Relaxed point defects in NaMgAlB26C6N20 (P312)

Each is one defect in a periodic cell, named by the atoms that it adds and removes. Nearby atoms may have rearranged, and its site needn't be the most stable one. Unless it was free, the lattice is the bulk crystal's, which may come from another functional.

One N vacancy (Al3B78C18Mg3N59Na3, net moment 0.6 μB), relaxed in r2SCAN:
164
Lattice="-7.4384 -4.2946 0 7.4384 -4.2946 0 0 0 24.2492" pbc="T T T"
Al -5.019 -3.023 0.035
Al 4.903 -3.028 0.042
Mg -0.06 -5.88 0.072
Na -2.533 -4.455 0.072
Na 2.427 -4.452 0.06
Al -0.054 -3.026 0.078
Mg -2.537 -1.592 0.057
Mg 2.423 -1.59 0.058
Na -0.061 -0.156 0.061
C 0.791 -7.304 1.758
C -1.716 -5.916 1.796
C 3.243 -5.917 1.762
C -4.222 -4.441 1.763
C 0.743 -4.439 1.766
C 5.692 -4.444 1.763
C -1.693 -3.005 1.774
C 3.271 -3.011 1.767
C 0.765 -1.621 1.756
B -0.908 -7.316 1.875
B -3.364 -5.903 1.882
B 1.598 -5.898 1.873
B -5.841 -4.448 1.872
B -0.885 -4.448 1.917
B 4.077 -4.45 1.878
B -3.382 -3.019 1.876
B 1.582 -3.026 1.878
B -0.893 -1.603 1.875
B -1.19 -3.534 5.084
N -2.415 -2.791 5.141
N 0.032 -2.791 5.14
B -1.192 -7.766 5.154
B 1.272 -7.739 5.166
N -2.4 -7.002 5.176
N 0.015 -6.999 5.162
N 2.518 -7.033 5.185
B -4.889 -5.6 5.184
B -2.366 -5.573 5.181
B -0.018 -5.569 5.168
B 2.507 -5.601 5.176
B 5.012 -5.629 5.15
N -6.15 -4.89 5.178
N -3.62 -4.883 5.198
N 1.238 -4.883 5.192
N 3.768 -4.891 5.178
N 6.248 -4.904 5.163
B -3.679 -3.455 5.165
B 1.296 -3.455 5.164
B 3.783 -3.445 5.177
N 2.537 -2.737 5.197
B 0.045 -1.335 5.15
N -1.207 -7.785 8.642
N 1.273 -7.785 8.641
B -2.446 -7.069 8.649
B 0.033 -7.069 8.649
B 2.513 -7.069 8.645
N -4.926 -5.637 8.642
N 2.513 -5.637 8.642
N 4.992 -5.638 8.639
B -6.165 -4.922 8.644
B -3.686 -4.922 8.649
B 1.273 -4.922 8.649
B 3.752 -4.922 8.644
B 6.232 -4.922 8.643
N -3.686 -3.49 8.642
N -1.207 -3.49 8.646
N 1.273 -3.49 8.642
N 3.752 -3.49 8.642
B -2.446 -2.775 8.646
B 0.033 -2.775 8.646
B 2.513 -2.774 8.646
N 0.033 -1.343 8.639
N -2.446 -5.638 8.651
N 0.033 -5.638 8.651
B -1.207 -4.922 8.653
B -1.218 -7.813 12.11
B 1.261 -7.813 12.11
N -2.458 -7.098 12.106
N 0.022 -7.098 12.106
N 2.501 -7.098 12.106
B -4.937 -5.666 12.11
B -2.458 -5.666 12.111
B 0.022 -5.666 12.111
B 2.501 -5.666 12.11
B 4.981 -5.666 12.11
N -6.177 -4.95 12.106
N -3.698 -4.95 12.106
N -1.218 -4.95 12.107
N 1.261 -4.95 12.106
N 3.741 -4.95 12.106
N 6.22 -4.95 12.106
B -3.698 -3.519 12.11
B -1.218 -3.519 12.11
B 1.261 -3.519 12.11
B 3.741 -3.519 12.11
N -2.458 -2.803 12.106
N 0.022 -2.803 12.106
N 2.501 -2.803 12.106
B 0.022 -1.372 12.11
N -1.23 -7.841 15.569
N 1.25 -7.841 15.569
B -2.47 -7.125 15.573
B 0.01 -7.125 15.573
B 2.489 -7.125 15.573
N -4.949 -5.694 15.569
N -2.47 -5.694 15.57
N 0.01 -5.694 15.57
N 2.489 -5.694 15.569
N 4.969 -5.694 15.57
B -6.189 -4.978 15.573
B -3.709 -4.978 15.573
B -1.23 -4.978 15.574
B 1.25 -4.978 15.573
B 3.729 -4.978 15.574
B 6.208 -4.978 15.573
N -3.709 -3.547 15.569
N -1.23 -3.547 15.57
N 1.25 -3.547 15.57
N 3.729 -3.547 15.569
B -2.47 -2.831 15.574
B 0.01 -2.831 15.574
B 2.489 -2.831 15.573
N 0.01 -1.399 15.569
B -1.241 -7.872 19.043
B 1.239 -7.873 19.04
N -0.001 -7.157 19.036
N 2.478 -7.157 19.037
B -2.482 -5.725 19.042
B -0.002 -5.725 19.042
B 2.477 -5.725 19.042
B 4.957 -5.725 19.044
N -3.721 -5.009 19.038
N -1.242 -5.01 19.037
N 1.238 -5.009 19.04
N 3.717 -5.01 19.037
N 6.197 -5.009 19.042
B -3.721 -3.577 19.043
B -1.241 -3.578 19.043
B 1.238 -3.577 19.044
B 3.718 -3.578 19.042
N -2.48 -2.862 19.041
N -0.002 -2.862 19.039
N 2.479 -2.862 19.039
N 4.957 -2.862 19.037
B -0.002 -1.431 19.043
B 2.478 -1.43 19.041
N 1.238 -0.716 19.034
B 0.786 -7.308 22.495
B -1.706 -5.89 22.494
B 3.251 -5.89 22.491
B -4.191 -4.441 22.494
B 0.772 -4.438 22.5
B 5.728 -4.441 22.487
B -1.691 -3.013 22.499
B 3.266 -3.013 22.491
B 0.771 -1.598 22.499
C -0.903 -7.294 22.609
C -3.357 -5.909 22.611
C 1.603 -5.909 22.613
C -5.81 -4.434 22.614
C -0.849 -4.432 22.63
C 4.11 -4.431 22.613
C -3.384 -3 22.617
C 1.576 -3.002 22.616
C -0.878 -1.616 22.612
